Relaxed structures from a DFT study of an adatom of P on free-standing monolayer 2H-WS2

They can include metastable forms and reference structures, such as a clean host or a free molecule. Learned potentials proposed many of the starting structures, and made any amorphous part.

A slab (PS72W36, charge +2, net moment 1 μB), relaxed in r2SCAN+rVV10:
109
Lattice="19.0199 0 0 -9.5099 16.4717 0 0 0 19" pbc="T T F"
S 9.506 1.832 7.247
S 7.92 4.578 7.249
S 11.09 4.578 7.245
S 9.505 7.324 7.249
S 12.676 7.323 7.247
S 3.162 1.831 7.293
S 6.334 1.834 7.261
S 12.679 1.833 7.261
S 15.849 1.83 7.292
S -1.586 4.562 7.294
S 1.588 4.55 7.301
S 4.751 4.573 7.27
S 14.262 4.575 7.261
S -3.169 7.318 7.257
S 0.004 7.302 7.274
S 3.172 7.314 7.268
S 6.339 7.322 7.258
S -4.757 10.067 7.251
S -1.581 10.061 7.254
S 1.593 10.062 7.262
S 4.762 10.068 7.268
S 7.926 10.071 7.27
S 11.089 10.07 7.261
S -6.351 12.817 7.277
S -3.173 12.813 7.255
S 0.006 12.81 7.254
S 3.188 12.817 7.274
S 6.363 12.821 7.301
S 9.506 12.818 7.293
S -4.766 15.563 7.277
S -1.587 15.558 7.251
S 1.588 15.558 7.257
S 4.766 15.564 7.294
S -0.003 1.806 7.383
S -7.957 15.575 7.352
S 7.944 15.571 7.383
W 6.348 0.003 8.825
W 9.508 0.003 8.814
W 12.666 0.008 8.833
W 4.766 2.749 8.844
W 7.927 2.749 8.815
W 11.086 2.752 8.814
W 14.245 2.757 8.841
W 3.179 5.493 8.844
W 6.344 5.492 8.823
W 9.507 5.492 8.811
W 12.67 5.495 8.814
W 15.836 5.499 8.833
W -1.586 8.234 8.823
W 1.589 8.233 8.83
W 4.759 8.234 8.828
W 7.926 8.232 8.823
W 11.092 8.232 8.815
W 14.261 8.236 8.814
W -3.169 10.979 8.815
W 0.003 10.98 8.818
W 3.174 10.979 8.83
W 6.342 10.972 8.844
W 9.513 10.97 8.844
W 12.681 10.973 8.825
W -4.749 13.723 8.832
W -1.582 13.726 8.815
W 1.586 13.728 8.823
W 3.19 0.011 8.868
W 15.817 0.038 8.886
W 1.624 2.745 8.89
W 17.385 2.754 8.886
W -0.001 5.484 8.856
W 4.76 13.731 8.856
W 7.945 13.693 8.89
W 11.095 13.704 8.868
W -9.505 16.469 8.968
S 3.219 1.836 10.442
S 6.362 1.832 10.391
S 9.507 1.833 10.378
S 12.65 1.842 10.393
S 15.791 1.864 10.448
S -1.614 4.616 10.421
S 1.604 4.604 10.426
S 4.774 4.585 10.401
S 7.931 4.577 10.381
S 11.086 4.581 10.377
S 14.239 4.596 10.393
S -3.179 7.334 10.387
S -0.002 7.331 10.398
S 3.176 7.329 10.398
S 6.345 7.318 10.389
S 9.512 7.315 10.381
S 12.676 7.322 10.378
S 7.926 10.045 10.401
S 11.105 10.046 10.391
S -4.749 10.06 10.381
S -1.584 10.067 10.381
S 1.583 10.067 10.389
S 4.75 10.057 10.398
S -6.316 12.784 10.404
S -3.158 12.805 10.383
S -0.001 12.81 10.381
S 3.16 12.808 10.398
S 6.325 12.78 10.426
S 9.529 12.766 10.442
S -7.821 15.496 10.447
S -4.719 15.549 10.404
S -1.577 15.555 10.381
S 1.569 15.558 10.387
S 4.705 15.562 10.421
S -0.032 1.964 10.494
S 7.793 15.518 10.493
P 18.587 0.251 11.755

A slab (PS72W36, net moment 1 μB), relaxed in r2SCAN+rVV10:
109
Lattice="19.0199 0 0 -9.5099 16.4717 0 0 0 19" pbc="T T F"
S 0.003 1.834 6.943
S 3.169 1.83 6.95
S 6.339 1.83 6.948
S 9.509 1.829 6.946
S 12.68 1.831 6.943
S 15.849 1.845 6.929
S -1.583 4.576 6.949
S 1.585 4.577 6.949
S 4.754 4.575 6.948
S 7.924 4.575 6.946
S 11.095 4.576 6.944
S 14.265 4.58 6.944
S -3.168 7.322 6.948
S 3.169 7.32 6.949
S 6.339 7.319 6.946
S 9.51 7.319 6.944
S 12.681 7.321 6.946
S -4.753 10.066 6.948
S 1.584 10.066 6.95
S 4.752 10.063 6.946
S 7.926 10.064 6.943
S 11.099 10.063 6.944
S -6.338 12.812 6.949
S -3.169 12.811 6.95
S 0 12.811 6.95
S 3.169 12.811 6.948
S 6.33 12.802 6.931
S 9.524 12.801 6.928
S -7.919 15.556 6.943
S -4.753 15.556 6.949
S -1.585 15.555 6.949
S 1.582 15.555 6.945
S 4.745 15.553 6.934
S 0 7.321 6.95
S -1.584 10.066 6.951
S 7.93 15.56 6.963
W 0.02 0.013 8.512
W 6.34 0 8.512
W 9.51 0 8.51
W 15.828 0.025 8.488
W 1.583 2.748 8.511
W 4.755 2.745 8.511
W 7.925 2.745 8.509
W 11.095 2.745 8.507
W 14.269 2.748 8.504
W 17.433 2.74 8.509
W -3.171 5.491 8.51
W 0.002 5.491 8.512
W 3.171 5.49 8.512
W 6.34 5.49 8.509
W 9.51 5.49 8.508
W 12.68 5.491 8.508
W -4.754 8.236 8.51
W -1.585 8.235 8.513
W 1.585 8.236 8.513
W 4.756 8.235 8.51
W 7.925 8.234 8.507
W 11.095 8.235 8.508
W -6.34 10.98 8.509
W -3.17 10.981 8.513
W 0.001 10.981 8.513
W 3.171 10.98 8.51
W 6.339 10.98 8.504
W 9.513 10.982 8.504
W -4.753 13.727 8.512
W -1.584 13.726 8.513
W 1.585 13.727 8.51
W 4.761 13.728 8.504
W 7.934 13.693 8.484
W 11.09 13.726 8.508
W -6.338 16.468 8.511
W 3.169 16.47 8.505
S 0.001 1.835 10.077
S 3.17 1.83 10.073
S 6.341 1.831 10.074
S 9.511 1.831 10.071
S 12.681 1.83 10.067
S 15.848 1.827 10.07
S -1.587 4.572 10.072
S 1.586 4.577 10.076
S 4.756 4.575 10.074
S 7.926 4.575 10.071
S 11.095 4.575 10.07
S 14.264 4.575 10.07
S -3.171 7.32 10.074
S 0 7.321 10.076
S 3.172 7.321 10.074
S 6.342 7.321 10.072
S 9.51 7.32 10.07
S 12.679 7.32 10.071
S -4.756 10.066 10.074
S -1.584 10.066 10.075
S 1.587 10.067 10.075
S 4.757 10.066 10.071
S 7.926 10.066 10.067
S 11.094 10.065 10.07
S -6.343 12.811 10.071
S -3.17 12.811 10.076
S 0.002 12.812 10.076
S 3.176 12.814 10.069
S 6.348 12.81 10.065
S 9.504 12.811 10.069
S 7.914 15.547 10.051
S -7.92 15.554 10.077
S -4.753 15.556 10.075
S -1.584 15.557 10.074
S 1.586 15.558 10.072
S 4.758 15.562 10.066
P 7.998 15.599 12.072

A slab (PS72W36, net moment 3 μB), relaxed in r2SCAN+rVV10:
109
Lattice="19.0199 0 0 -9.5099 16.4717 0 0 0 19" pbc="T T F"
S -0.013 1.822 6.388
S 3.157 1.822 6.389
S 6.327 1.822 6.39
S 9.496 1.822 6.39
S 12.666 1.822 6.39
S 15.836 1.822 6.388
S -1.599 4.568 6.389
S 1.572 4.567 6.389
S 4.742 4.567 6.39
S 7.912 4.567 6.39
S 11.081 4.567 6.39
S 14.251 4.567 6.39
S -3.184 7.313 6.39
S -0.013 7.313 6.389
S 3.157 7.313 6.39
S 6.327 7.312 6.39
S 9.496 7.312 6.39
S 12.666 7.312 6.39
S -4.768 10.058 6.39
S -1.598 10.058 6.39
S 1.572 10.058 6.39
S 4.742 10.058 6.39
S 7.912 10.057 6.39
S 11.081 10.057 6.39
S -6.353 12.803 6.389
S -3.183 12.803 6.389
S -0.013 12.803 6.39
S 3.157 12.803 6.39
S 6.327 12.803 6.389
S 9.496 12.802 6.388
S -7.939 15.549 6.388
S -4.768 15.548 6.389
S -1.598 15.548 6.39
S 1.571 15.548 6.39
S 4.741 15.549 6.389
S 7.912 15.548 6.387
W 1.572 2.737 7.951
W 4.742 2.737 7.952
W 7.912 2.737 7.953
W 11.081 2.737 7.953
W 14.251 2.737 7.952
W 17.421 2.737 7.951
W -0.013 5.482 7.952
W 3.157 5.482 7.952
W 6.327 5.482 7.953
W 9.497 5.482 7.953
W 12.667 5.482 7.953
W 15.836 5.482 7.952
W -1.598 8.228 7.952
W 1.572 8.228 7.952
W 4.742 8.228 7.953
W 7.912 8.228 7.953
W 11.082 8.228 7.953
W 14.251 8.228 7.952
W -3.183 10.973 7.952
W -0.013 10.973 7.952
W 3.157 10.973 7.952
W 6.327 10.973 7.952
W 9.497 10.973 7.952
W 12.666 10.973 7.952
W -4.769 13.718 7.952
W -1.598 13.718 7.952
W 1.572 13.718 7.952
W 4.742 13.718 7.952
W 7.912 13.718 7.951
W 11.081 13.718 7.951
W -6.353 16.464 7.951
W -3.183 16.463 7.952
W -0.013 16.463 7.953
W 3.156 16.464 7.952
W 6.327 16.464 7.951
W 9.496 16.463 7.952
S -0.013 1.823 9.512
S 3.156 1.822 9.515
S 6.326 1.822 9.515
S 9.497 1.822 9.516
S 12.667 1.822 9.515
S 15.837 1.822 9.515
S -1.598 4.567 9.514
S 1.571 4.567 9.514
S 4.741 4.567 9.515
S 7.911 4.567 9.516
S 11.082 4.567 9.516
S 14.252 4.567 9.515
S -3.183 7.312 9.515
S -0.013 7.312 9.515
S 3.156 7.312 9.515
S 6.326 7.313 9.516
S 9.497 7.313 9.516
S 12.667 7.313 9.515
S -4.768 10.058 9.515
S -1.598 10.058 9.515
S 1.572 10.058 9.515
S 4.742 10.058 9.515
S 7.912 10.058 9.515
S 11.081 10.058 9.515
S -6.354 12.803 9.514
S -3.184 12.803 9.515
S -0.013 12.803 9.515
S 3.157 12.803 9.515
S 6.327 12.804 9.514
S 9.497 12.804 9.515
S -7.938 15.548 9.512
S -4.769 15.548 9.515
S -1.599 15.548 9.515
S 1.572 15.548 9.515
S 4.742 15.549 9.514
S 7.911 15.548 9.513
P 9.496 16.463 12.613

A slab (PS72W36, charge +1, net moment 2 μB), relaxed in r2SCAN+rVV10:
109
Lattice="19.0199 0 0 -9.5099 16.4717 0 0 0 19" pbc="T T F"
S 3.177 1.832 6.927
S 6.342 1.831 6.924
S 9.51 1.83 6.921
S 12.678 1.831 6.923
S 15.843 1.832 6.926
S -1.59 4.579 6.926
S 1.591 4.579 6.927
S 4.757 4.576 6.926
S 7.926 4.576 6.92
S 11.094 4.576 6.92
S 14.263 4.576 6.925
S -3.172 7.321 6.923
S 0.001 7.317 6.928
S 3.173 7.321 6.923
S 6.342 7.32 6.92
S 9.51 7.32 6.919
S 12.679 7.32 6.92
S -4.755 10.065 6.921
S -1.585 10.064 6.921
S 1.586 10.064 6.921
S 4.756 10.065 6.921
S 7.926 10.064 6.92
S 11.095 10.064 6.921
S -6.34 12.808 6.924
S -3.171 12.811 6.921
S 0 12.811 6.92
S 3.172 12.811 6.921
S 6.341 12.808 6.924
S 9.511 12.809 6.926
S -7.924 15.549 6.927
S 7.924 15.549 6.927
S -4.758 15.558 6.928
S -1.586 15.557 6.921
S 1.586 15.557 6.921
S 4.759 15.558 6.928
S 0.001 1.829 6.972
W 3.167 0.001 8.495
W 6.342 0.001 8.487
W 9.51 0 8.484
W 12.679 0.001 8.487
W 15.853 0.001 8.494
W 4.763 2.747 8.492
W 7.927 2.747 8.485
W 11.093 2.747 8.485
W 14.257 2.747 8.491
W 1.623 2.766 8.497
W 17.398 2.767 8.496
W 0.001 5.487 8.494
W 3.176 5.496 8.492
W 6.344 5.492 8.486
W 9.51 5.491 8.483
W 12.677 5.492 8.486
W 15.845 5.496 8.491
W -1.587 8.236 8.487
W 1.588 8.236 8.487
W 4.758 8.236 8.485
W 7.926 8.235 8.483
W 11.094 8.235 8.483
W 14.262 8.236 8.485
W -3.17 10.98 8.484
W 0 10.98 8.483
W 3.171 10.98 8.484
W 6.341 10.978 8.485
W 9.51 10.976 8.486
W 12.68 10.978 8.485
W -7.922 13.718 8.492
W -4.755 13.724 8.487
W -1.585 13.726 8.484
W 1.586 13.726 8.483
W 4.756 13.724 8.487
W 7.923 13.719 8.492
W 9.51 16.427 8.497
S 0 1.83 10.001
S 9.51 1.83 10.048
S 7.928 4.577 10.048
S 11.092 4.577 10.048
S 6.343 7.322 10.048
S 9.51 7.32 10.047
S 12.677 7.322 10.048
S -4.755 10.065 10.048
S -1.585 10.067 10.048
S 1.585 10.067 10.048
S 4.755 10.065 10.048
S 7.925 10.062 10.049
S 11.095 10.062 10.049
S -3.168 12.81 10.048
S 0.001 12.811 10.046
S 3.169 12.81 10.048
S -1.583 15.555 10.048
S 1.584 15.555 10.048
S 3.191 1.829 10.062
S 6.349 1.83 10.051
S 12.671 1.83 10.051
S 15.83 1.829 10.061
S -1.594 4.593 10.061
S 1.594 4.593 10.062
S 4.764 4.581 10.053
S 14.256 4.58 10.053
S -3.174 7.327 10.051
S 0 7.324 10.05
S 3.175 7.328 10.051
S -6.335 12.803 10.052
S 6.336 12.803 10.051
S 9.51 12.8 10.054
S -7.914 15.539 10.063
S 7.913 15.539 10.062
S -4.751 15.554 10.051
S 4.752 15.554 10.051
P -0.005 1.831 12.081

A slab (PS72W36, charge +1), relaxed in r2SCAN+rVV10:
109
Lattice="19.0199 0 0 -9.5099 16.4717 0 0 0 19" pbc="T T F"
S 6.332 1.838 7.143
S 9.5 1.831 7.13
S 12.667 1.828 7.126
S 15.84 1.836 7.133
S 7.912 4.583 7.145
S 11.082 4.583 7.128
S 14.261 4.588 7.126
S -3.164 7.323 7.141
S 9.498 7.328 7.145
S 12.674 7.329 7.131
S -4.752 10.064 7.131
S -1.572 10.058 7.146
S 11.084 10.069 7.143
S -6.34 12.806 7.128
S -3.161 12.806 7.129
S 0.013 12.804 7.145
S -7.93 15.559 7.131
S -4.75 15.559 7.128
S -1.582 15.555 7.131
S 1.586 15.55 7.141
S 0.003 1.83 7.206
S 3.161 1.846 7.161
S -1.577 4.579 7.16
S 1.59 4.551 7.194
S 4.746 4.579 7.169
S 0.011 7.304 7.171
S 3.172 7.313 7.178
S 6.333 7.324 7.165
S 1.598 10.058 7.167
S 4.762 10.068 7.177
S 7.917 10.072 7.169
S 3.19 12.809 7.171
S 6.364 12.819 7.194
S 9.491 12.811 7.161
S 4.756 15.548 7.16
S 7.927 15.554 7.206
W 6.344 -0.001 8.695
W 9.508 0.001 8.696
W 12.671 0.005 8.705
W 15.824 0.041 8.721
W 4.759 2.743 8.726
W 7.923 2.747 8.702
W 17.386 2.747 8.721
W 11.084 2.75 8.689
W 14.241 2.759 8.689
W -0.001 5.478 8.743
W 3.172 5.487 8.747
W 6.339 5.491 8.724
W 9.505 5.493 8.702
W 12.67 5.497 8.69
W 15.841 5.496 8.705
W -4.757 8.237 8.697
W -1.584 8.232 8.715
W 1.588 8.232 8.736
W 4.757 8.235 8.738
W 7.924 8.236 8.724
W 11.092 8.237 8.702
W -6.337 10.978 8.696
W -3.166 10.978 8.697
W 0.004 10.979 8.715
W 3.175 10.981 8.735
W 6.344 10.981 8.746
W 9.513 10.979 8.726
W -7.919 13.72 8.699
W -4.749 13.723 8.688
W -1.581 13.725 8.697
W 1.588 13.727 8.715
W 4.765 13.734 8.743
W -9.474 16.451 8.726
W -6.331 16.47 8.699
W 1.607 2.724 8.765
W 7.954 13.717 8.765
S -0.083 1.82 10.345
S 3.198 1.805 10.298
S 6.353 1.82 10.27
S 9.509 1.832 10.259
S 12.661 1.843 10.257
S 15.791 1.864 10.273
S -1.613 4.583 10.286
S 1.589 4.572 10.313
S 4.767 4.57 10.297
S 7.932 4.572 10.273
S 11.091 4.577 10.256
S 14.244 4.585 10.257
S -3.181 7.324 10.269
S -0.007 7.32 10.293
S 3.172 7.322 10.303
S 6.347 7.317 10.293
S 9.517 7.317 10.273
S 12.678 7.321 10.259
S -4.753 10.066 10.259
S -1.59 10.068 10.272
S 1.58 10.069 10.292
S 4.755 10.064 10.303
S 7.936 10.059 10.297
S 11.11 10.059 10.27
S -6.326 12.806 10.256
S -3.168 12.81 10.256
S -0.004 12.815 10.271
S 3.167 12.818 10.293
S 6.345 12.809 10.313
S 9.546 12.799 10.298
S -7.882 15.532 10.258
S -4.743 15.547 10.256
S -1.584 15.555 10.259
S 1.576 15.564 10.268
S 4.735 15.577 10.286
S 7.892 15.634 10.345
P 18.221 0.461 11.874

A slab (PS72W36, charge +1, net moment 2 μB), relaxed in HSE06:
109
Lattice="18.9535 0 0 -9.4768 16.4142 0 0 0 19" pbc="T T F"
S 3.164 1.827 6.925
S 6.319 1.825 6.918
S 9.477 1.825 6.914
S 12.634 1.826 6.918
S 15.789 1.827 6.925
S -1.585 4.562 6.925
S 1.585 4.562 6.925
S 4.74 4.56 6.921
S 7.898 4.561 6.914
S 11.056 4.561 6.914
S 14.214 4.56 6.921
S -3.161 7.295 6.918
S 0 7.291 6.922
S 3.161 7.295 6.918
S 6.319 7.295 6.914
S 9.477 7.295 6.912
S 12.634 7.295 6.914
S -4.739 10.03 6.914
S -1.58 10.029 6.914
S 1.58 10.029 6.914
S 4.739 10.03 6.914
S 7.898 10.03 6.914
S 11.055 10.03 6.914
S -6.319 12.764 6.918
S -3.16 12.767 6.914
S 0 12.767 6.913
S 3.16 12.767 6.914
S 6.319 12.765 6.918
S 9.477 12.765 6.921
S -7.898 15.496 6.925
S -4.742 15.504 6.922
S -1.58 15.503 6.914
S 1.581 15.503 6.914
S 4.742 15.504 6.922
S 7.898 15.496 6.925
S 0 1.824 6.972
W 3.157 0.001 8.486
W 6.32 0.001 8.476
W 9.477 0 8.472
W 12.634 0.001 8.476
W 15.796 0.001 8.486
W 4.747 2.737 8.482
W 7.9 2.737 8.474
W 11.054 2.737 8.474
W 14.207 2.737 8.483
W 1.616 2.756 8.493
W 17.338 2.756 8.493
W -3.164 5.478 8.483
W 0 5.47 8.486
W 3.164 5.478 8.483
W 6.321 5.473 8.475
W 9.477 5.472 8.472
W 12.632 5.473 8.475
W -1.581 8.208 8.476
W 1.581 8.208 8.476
W 4.741 8.208 8.474
W 7.898 8.207 8.472
W 11.055 8.207 8.472
W 14.212 8.208 8.474
W -3.159 10.943 8.472
W 0 10.943 8.472
W 3.159 10.943 8.472
W 6.318 10.94 8.474
W 9.477 10.939 8.475
W 12.635 10.94 8.474
W -7.894 13.671 8.482
W -4.738 13.676 8.476
W -1.58 13.679 8.472
W 1.58 13.679 8.472
W 4.738 13.676 8.476
W 7.894 13.671 8.483
W 9.477 16.373 8.493
S 0 1.824 9.997
S 3.183 1.822 10.049
S 6.328 1.823 10.036
S 9.477 1.823 10.032
S 12.625 1.823 10.036
S 15.771 1.822 10.049
S -1.589 4.581 10.049
S 1.59 4.581 10.049
S 4.748 4.565 10.039
S 7.901 4.561 10.033
S 11.053 4.561 10.033
S 14.205 4.565 10.039
S -3.164 7.304 10.036
S 0 7.302 10.036
S 3.164 7.304 10.036
S 6.321 7.297 10.033
S 9.477 7.295 10.031
S 12.632 7.297 10.033
S -4.738 10.031 10.032
S -1.579 10.034 10.032
S 1.579 10.034 10.032
S 4.738 10.031 10.032
S 7.897 10.027 10.033
S 11.056 10.027 10.033
S -6.312 12.758 10.036
S -3.157 12.765 10.032
S 0 12.767 10.03
S 3.157 12.765 10.032
S 6.312 12.758 10.036
S 9.477 12.755 10.039
S -7.883 15.482 10.049
S -4.733 15.499 10.036
S -1.577 15.501 10.032
S 1.577 15.501 10.032
S 4.733 15.499 10.036
S 7.883 15.483 10.049
P 0.002 1.821 12.088

A slab (PS72W36, net moment 1 μB), relaxed in HSE06:
109
Lattice="18.9535 0 0 -9.4768 16.4142 0 0 0 19" pbc="T T F"
S 0.002 1.826 6.94
S 3.157 1.823 6.944
S 6.317 1.823 6.941
S 9.477 1.823 6.94
S 12.636 1.824 6.94
S 15.794 1.835 6.929
S -1.578 4.558 6.944
S 1.58 4.561 6.942
S 4.738 4.559 6.94
S 7.897 4.559 6.939
S 11.057 4.56 6.939
S 14.215 4.562 6.94
S -3.158 7.295 6.942
S 0 7.295 6.942
S 3.158 7.295 6.941
S 6.318 7.295 6.939
S 9.477 7.295 6.939
S 12.637 7.295 6.941
S -4.737 10.031 6.942
S -1.579 10.031 6.943
S 1.579 10.031 6.942
S 4.736 10.029 6.939
S 7.898 10.031 6.938
S 11.059 10.029 6.94
S -6.318 12.768 6.944
S -3.159 12.766 6.943
S 0 12.766 6.942
S 3.159 12.767 6.942
S 6.308 12.759 6.929
S 9.488 12.759 6.927
S -7.894 15.503 6.941
S -4.737 15.501 6.942
S -1.58 15.501 6.942
S 1.577 15.501 6.94
S 4.729 15.499 6.933
S 7.902 15.507 6.963
W 0.019 0.013 8.508
W 6.318 0 8.5
W 9.477 0 8.499
W 15.774 0.023 8.487
W 1.577 2.739 8.501
W 4.739 2.736 8.499
W 7.898 2.736 8.498
W 11.056 2.736 8.497
W 14.218 2.738 8.497
W 17.372 2.731 8.501
W -3.159 5.472 8.5
W 0.001 5.472 8.501
W 3.16 5.471 8.499
W 6.318 5.471 8.497
W 9.477 5.471 8.497
W 12.635 5.472 8.498
W -4.738 8.207 8.5
W -1.579 8.207 8.501
W 1.579 8.207 8.5
W 4.739 8.206 8.498
W 7.898 8.206 8.496
W 11.056 8.206 8.498
W -6.317 10.942 8.5
W -3.159 10.943 8.501
W 0 10.943 8.501
W 3.159 10.942 8.499
W 6.316 10.942 8.495
W 9.48 10.944 8.496
W 7.904 13.647 8.48
W -4.737 13.679 8.501
W -1.579 13.678 8.501
W 1.579 13.679 8.5
W 4.743 13.68 8.496
W 11.051 13.678 8.5
W -6.315 16.411 8.501
W 3.157 16.412 8.497
S 7.888 15.494 10.043
S 0.002 1.831 10.065
S 3.16 1.824 10.058
S 6.319 1.825 10.057
S 9.477 1.825 10.056
S 12.636 1.824 10.054
S 15.793 1.822 10.06
S -1.58 4.558 10.058
S 1.581 4.562 10.059
S 4.74 4.56 10.057
S 7.898 4.56 10.055
S 11.056 4.559 10.056
S 14.214 4.56 10.057
S -3.159 7.295 10.058
S 0 7.295 10.059
S 3.16 7.295 10.057
S 6.319 7.295 10.055
S 9.476 7.295 10.055
S 12.635 7.295 10.057
S -4.739 10.031 10.058
S -1.579 10.031 10.059
S 1.58 10.031 10.058
S 4.739 10.03 10.056
S 7.898 10.031 10.053
S 11.056 10.03 10.056
S -6.32 12.766 10.057
S -3.158 12.766 10.06
S 0.001 12.767 10.059
S 3.163 12.768 10.055
S 6.324 12.764 10.053
S 9.471 12.766 10.057
S -7.889 15.5 10.064
S -4.735 15.502 10.06
S -1.579 15.503 10.058
S 1.579 15.503 10.057
S 4.737 15.506 10.055
P 7.965 15.548 12.073

A slab (PS72W36, net moment 3 μB), relaxed in HSE06:
109
Lattice="18.9535 0 0 -9.4768 16.4142 0 0 0 19" pbc="T T F"
S 0 1.823 6.137
S 3.159 1.823 6.136
S 6.318 1.823 6.135
S 9.477 1.823 6.134
S 12.636 1.823 6.135
S 15.795 1.823 6.136
S -1.579 4.558 6.136
S 1.58 4.558 6.136
S 4.738 4.559 6.135
S 7.897 4.559 6.134
S 11.057 4.559 6.134
S 14.216 4.559 6.135
S -3.158 7.294 6.135
S 0 7.294 6.135
S 3.159 7.294 6.135
S 6.318 7.295 6.134
S 9.477 7.295 6.134
S 12.636 7.295 6.134
S -4.738 10.03 6.135
S -1.579 10.03 6.134
S 1.58 10.03 6.134
S 4.739 10.03 6.135
S 7.898 10.031 6.135
S 11.056 10.031 6.135
S -6.318 12.766 6.136
S -3.159 12.766 6.135
S 0 12.766 6.134
S 3.16 12.766 6.135
S 6.319 12.766 6.136
S 9.477 12.767 6.136
S -7.898 15.502 6.137
S -4.739 15.502 6.135
S -1.58 15.502 6.135
S 1.58 15.502 6.134
S 4.739 15.502 6.135
S 7.898 15.502 6.137
W 0 -0.001 7.696
W 3.159 -0.001 7.694
W 6.318 -0.001 7.693
W 9.477 -0.001 7.692
W 12.636 -0.001 7.693
W 15.795 -0.001 7.694
W -1.579 2.735 7.694
W 1.58 2.735 7.695
W 4.739 2.735 7.693
W 7.898 2.735 7.692
W 11.056 2.735 7.692
W 14.215 2.735 7.693
W -3.159 5.471 7.693
W 0 5.471 7.694
W 3.159 5.471 7.693
W 6.318 5.471 7.692
W 9.477 5.471 7.692
W 12.636 5.471 7.692
W -4.738 8.206 7.693
W -1.579 8.207 7.693
W 1.58 8.206 7.693
W 4.739 8.207 7.693
W 7.898 8.207 7.692
W 11.057 8.206 7.692
W -6.317 10.942 7.693
W -3.159 10.942 7.693
W 0 10.942 7.692
W 3.159 10.942 7.693
W 6.318 10.942 7.693
W 9.477 10.942 7.693
W -7.897 13.678 7.694
W -4.738 13.678 7.694
W -1.579 13.678 7.693
W 1.58 13.678 7.692
W 4.739 13.678 7.693
W 7.898 13.678 7.694
S 0 1.824 9.253
S 3.16 1.823 9.252
S 6.319 1.823 9.251
S 9.477 1.823 9.25
S 12.635 1.823 9.251
S 15.794 1.823 9.252
S -1.579 4.559 9.252
S 1.58 4.559 9.252
S 4.739 4.559 9.251
S 7.898 4.559 9.25
S 11.056 4.559 9.25
S 14.215 4.559 9.251
S -3.159 7.295 9.251
S 0 7.295 9.251
S 3.159 7.295 9.251
S 6.318 7.295 9.251
S 9.477 7.294 9.25
S 12.636 7.295 9.251
S -4.738 10.03 9.251
S -1.579 10.03 9.251
S 1.58 10.03 9.251
S 4.738 10.03 9.251
S 7.897 10.03 9.251
S 11.057 10.03 9.251
S -6.317 12.766 9.252
S -3.159 12.766 9.251
S 0 12.766 9.25
S 3.159 12.766 9.251
S 6.318 12.766 9.252
S 9.477 12.765 9.252
S -7.896 15.502 9.253
S -4.738 15.502 9.252
S -1.579 15.502 9.251
S 1.579 15.502 9.251
S 4.738 15.502 9.252
S 7.897 15.502 9.253
P -0.008 0.061 12.866

A slab (PS72W36, charge +2, net moment 1 μB), relaxed in HSE06:
109
Lattice="18.9535 0 0 -9.4768 16.4142 0 0 0 19" pbc="T T F"
S 3.164 1.826 6.917
S 6.315 1.823 6.903
S 9.476 1.828 6.897
S 12.64 1.824 6.902
S 15.792 1.825 6.916
S -1.58 4.558 6.915
S 1.582 4.557 6.915
S 4.737 4.561 6.908
S 7.901 4.559 6.898
S 11.055 4.557 6.898
S 14.216 4.561 6.908
S -3.162 7.291 6.903
S 0 7.291 6.91
S 3.164 7.292 6.904
S 6.316 7.292 6.897
S 9.476 7.298 6.895
S 12.639 7.294 6.897
S -4.739 10.033 6.898
S -1.576 10.027 6.898
S 1.578 10.026 6.898
S 4.739 10.033 6.898
S 7.902 10.03 6.898
S 11.053 10.028 6.898
S -6.317 12.765 6.905
S -3.163 12.764 6.898
S 0 12.769 6.896
S 3.165 12.766 6.898
S 6.319 12.764 6.905
S 9.477 12.77 6.907
S -7.901 15.496 6.916
S -4.744 15.508 6.908
S -1.578 15.503 6.899
S 1.58 15.501 6.899
S 4.744 15.508 6.908
S 7.903 15.498 6.916
S 0 1.825 6.967
W 9.478 0.006 8.457
W 12.631 0 8.462
W 4.748 2.74 8.471
W 7.896 2.734 8.459
W 11.059 2.733 8.459
W 14.208 2.739 8.471
W 1.616 2.754 8.488
W 17.337 2.755 8.488
W -3.159 5.475 8.471
W 0.002 5.471 8.477
W 3.16 5.475 8.471
W 6.324 5.471 8.461
W 9.478 5.477 8.457
W 12.629 5.472 8.461
W -4.74 8.212 8.459
W -1.586 8.206 8.463
W 1.586 8.206 8.463
W 4.742 8.212 8.459
W 7.894 8.204 8.457
W 11.06 8.203 8.457
W -3.155 10.939 8.457
W 0.001 10.947 8.457
W 3.155 10.941 8.457
W 6.322 10.936 8.459
W 9.478 10.944 8.461
W 12.632 10.937 8.459
W -7.893 13.669 8.472
W -4.737 13.681 8.463
W -1.584 13.675 8.457
W 1.584 13.674 8.457
W 4.739 13.681 8.463
W 7.893 13.67 8.471
W -6.321 16.412 8.477
W -3.155 16.412 8.463
W 6.323 16.411 8.477
W 9.478 16.376 8.488
S 0 1.826 10.001
S 3.187 1.82 10.041
S 6.328 1.82 10.025
S 9.476 1.826 10.019
S 12.628 1.822 10.025
S 15.768 1.819 10.041
S -1.587 4.582 10.043
S 1.589 4.581 10.043
S 4.749 4.568 10.028
S 7.905 4.56 10.018
S 11.051 4.558 10.019
S 14.204 4.568 10.027
S -3.166 7.303 10.024
S 0 7.306 10.024
S 3.168 7.304 10.024
S 6.319 7.295 10.019
S 9.476 7.298 10.017
S 12.636 7.297 10.019
S -4.738 10.034 10.018
S -1.576 10.033 10.018
S 1.578 10.032 10.019
S 4.737 10.034 10.018
S 7.9 10.026 10.019
S 11.055 10.024 10.019
S -6.308 12.756 10.023
S -3.158 12.762 10.019
S 0 12.769 10.016
S 3.16 12.764 10.019
S 6.31 12.755 10.023
S 9.476 12.756 10.029
S -7.884 15.479 10.042
S -4.731 15.5 10.026
S -1.573 15.499 10.018
S 1.575 15.498 10.017
S 4.731 15.501 10.025
S 7.886 15.481 10.043
P -0.008 1.836 12.105
